Relaxed structures from a DFT study of one Pt atom on free-standing monolayer h-BN with a single N vacancy

They can include metastable forms and reference structures, such as a clean host or a free molecule. Learned potentials proposed many of the starting structures, and made any amorphous part.

A slab (B36N35Pt, net moment 1 μB), relaxed in r2SCAN+rVV10:
72
Lattice="14.9964 0 0 -7.4982 12.9873 0 0 0 14" pbc="T T F"
N 7.48 4.319 6.048
B -0.018 7.205 6.049
N -0.018 8.648 6.038
B -1.268 9.37 6.05
B 6.232 0.712 6.069
B 8.729 0.712 6.078
N 6.231 2.155 6.061
N 8.73 2.155 6.069
B 4.982 2.877 6.091
B 7.48 2.876 6.053
B 9.979 2.877 6.103
N 2.482 4.321 6.11
N 4.981 4.319 6.061
N 9.979 4.319 6.069
N 12.478 4.321 6.117
B -1.268 5.041 6.111
B 1.232 5.041 6.109
B 3.732 5.042 6.069
B 6.231 5.041 6.054
B 8.73 5.041 6.056
B 11.228 5.042 6.074
N -1.267 6.483 6.055
N 1.231 6.483 6.057
N 3.731 6.484 6.054
N 6.231 6.484 6.071
N 8.73 6.484 6.07
N 11.229 6.484 6.053
B -2.517 7.205 6.051
B 2.481 7.205 6.055
B 4.98 7.204 6.079
B 7.48 7.204 6.104
B 9.98 7.204 6.075
N -2.518 8.649 6.057
N 2.482 8.649 6.066
N 4.979 8.646 6.128
N 9.981 8.647 6.119
B -3.767 9.37 6.113
B 1.232 9.37 6.056
B 3.731 9.37 6.124
N -1.268 10.813 6.058
N 1.232 10.813 6.066
B -2.517 11.534 6.111
B -0.018 11.534 6.056
B 2.481 11.534 6.124
N -2.515 12.977 6.111
N -0.018 12.977 6.054
N 2.479 12.977 6.127
B 3.741 0.713 6.213
B 11.22 0.713 6.229
N 3.734 2.156 6.174
N 11.227 2.156 6.189
B 2.487 2.884 6.212
B 12.474 2.884 6.222
N -0.018 4.318 6.165
N 7.48 8.645 6.19
B 6.227 9.361 6.228
B 8.734 9.361 6.223
N -3.768 10.814 6.168
N 3.732 10.813 6.182
B -0.018 2.884 6.328
B -5.009 11.531 6.33
B 4.974 11.53 6.34
N 1.241 2.171 6.385
N 13.721 2.171 6.389
N 6.221 10.797 6.397
N 8.74 10.798 6.39
N -4.998 12.977 6.387
N 4.962 12.977 6.398
B 1.315 0.76 6.68
B 13.648 0.759 6.684
B 7.481 11.441 6.682
Pt 7.483 12.979 7.962

A slab (B36N35Pt, net moment 1 μB), relaxed in r2SCAN+rVV10:
72
Lattice="14.9964 0 0 -7.4982 12.9873 0 0 0 14" pbc="T T F"
Pt 7.486 12.981 6.038
B 1.314 0.759 7.326
B 13.648 0.76 7.314
B 7.482 11.44 7.314
N 1.24 2.171 7.618
N 13.72 2.171 7.608
N 6.221 10.797 7.599
N 8.74 10.797 7.608
N -4.998 12.977 7.619
N 4.963 12.977 7.599
B -0.018 2.885 7.672
B -5.009 11.53 7.673
B 4.974 11.53 7.656
B 3.74 0.713 7.792
B 11.22 0.713 7.77
N 3.733 2.156 7.831
N 11.227 2.156 7.81
B 2.487 2.884 7.792
B 12.473 2.884 7.777
N -0.018 4.318 7.835
N 7.48 8.645 7.81
B 6.227 9.361 7.77
B 8.734 9.361 7.777
N -3.768 10.813 7.835
N 3.732 10.813 7.815
B 6.231 0.712 7.935
B 8.729 0.712 7.923
N 6.231 2.155 7.944
N 8.73 2.155 7.933
B 4.981 2.877 7.914
B 9.979 2.877 7.899
N 2.482 4.322 7.893
N 4.981 4.319 7.944
N 9.979 4.319 7.934
N 12.478 4.322 7.883
B -1.268 5.041 7.889
B 1.232 5.041 7.892
B 3.732 5.042 7.935
B 8.73 5.041 7.948
B 11.228 5.042 7.928
N -1.267 6.483 7.945
N 1.231 6.483 7.944
N 3.731 6.484 7.948
N 6.23 6.484 7.933
N 8.73 6.484 7.934
B 2.481 7.205 7.945
B 4.98 7.204 7.923
B 7.48 7.204 7.899
B 9.98 7.204 7.928
N -2.518 8.649 7.946
N 2.482 8.649 7.932
N 4.979 8.646 7.871
N 9.981 8.646 7.884
B -3.767 9.369 7.889
B 1.232 9.37 7.943
B 3.731 9.37 7.873
N -1.268 10.813 7.944
N 1.232 10.813 7.933
B -2.517 11.534 7.892
B -0.018 11.534 7.945
B 2.481 11.534 7.873
N -2.515 12.977 7.893
N -0.018 12.977 7.948
N 2.479 12.977 7.871
B 7.48 2.876 7.951
N 7.48 4.319 7.957
B 6.231 5.041 7.951
N 11.229 6.484 7.95
B -2.518 7.205 7.951
B -0.018 7.205 7.951
N -0.018 8.648 7.962
B -1.268 9.37 7.952
